Relaxed structures from a DFT study of the recoil ejection of Cl from the surface of initially bare Cu(110), then modified (added Cl: 2.8 per nm²)

They can include metastable forms, forms that only their symmetry keeps from distorting, and reference structures, such as a clean host or a free molecule. Many lattices were held, and may come from another functional. Learned potentials proposed many of the starting structures, and made any amorphous part.

A slab (2 Cl and 64 Cu atoms), relaxed in r2SCAN with the first 24 atoms held:
66
Lattice="10.07 0 0 0 7.1206 0 0 0 24.6" pbc="T T F"
Cu 1.259 1.78 2
Cu 3.776 1.78 2
Cu 6.294 1.78 2
Cu 8.811 1.78 2
Cu 1.259 5.34 2
Cu 3.776 5.34 2
Cu 6.294 5.34 2
Cu 8.811 5.34 2
Cu 0 0 3.259
Cu 2.518 0 3.259
Cu 5.035 0 3.259
Cu 7.552 0 3.259
Cu 0 3.56 3.259
Cu 2.518 3.56 3.259
Cu 5.035 3.56 3.259
Cu 7.552 3.56 3.259
Cu 1.259 1.78 4.517
Cu 3.776 1.78 4.517
Cu 6.294 1.78 4.517
Cu 8.811 1.78 4.517
Cu 1.259 5.34 4.517
Cu 3.776 5.34 4.517
Cu 6.294 5.34 4.517
Cu 8.811 5.34 4.517
Cu 0.007 0 5.788
Cu 2.521 0 5.794
Cu 5.034 0 5.81
Cu 7.543 0 5.805
Cu 2.527 3.56 5.805
Cu 5.036 3.56 5.81
Cu 7.549 3.56 5.793
Cu 10.063 3.56 5.789
Cu 1.261 1.779 7.07
Cu 3.778 1.773 7.077
Cu 6.291 1.787 7.077
Cu 8.808 1.782 7.07
Cu 1.261 5.342 7.07
Cu 3.778 5.347 7.077
Cu 6.291 5.334 7.077
Cu 8.808 5.339 7.07
Cu 7.56 0 8.343
Cu 10.068 0 8.331
Cu 0.001 3.56 8.331
Cu 2.509 3.56 8.343
Cu 2.513 0 8.377
Cu 5.036 0 8.381
Cu 5.033 3.56 8.381
Cu 7.556 3.56 8.376
Cu 3.772 1.79 9.628
Cu 6.296 1.77 9.627
Cu 3.772 5.331 9.628
Cu 6.296 5.35 9.628
Cu 1.255 1.767 9.653
Cu 8.813 1.793 9.653
Cu 8.813 5.327 9.653
Cu 1.255 5.353 9.653
Cu 7.572 0 10.795
Cu 10.045 0 10.799
Cu 0.023 3.56 10.799
Cu 2.496 3.56 10.795
Cu 2.475 0 10.904
Cu 5.07 0 10.899
Cu 4.998 3.56 10.9
Cu 7.594 3.56 10.905
Cl 3.781 0.006 12.716
Cl 6.288 3.556 12.716
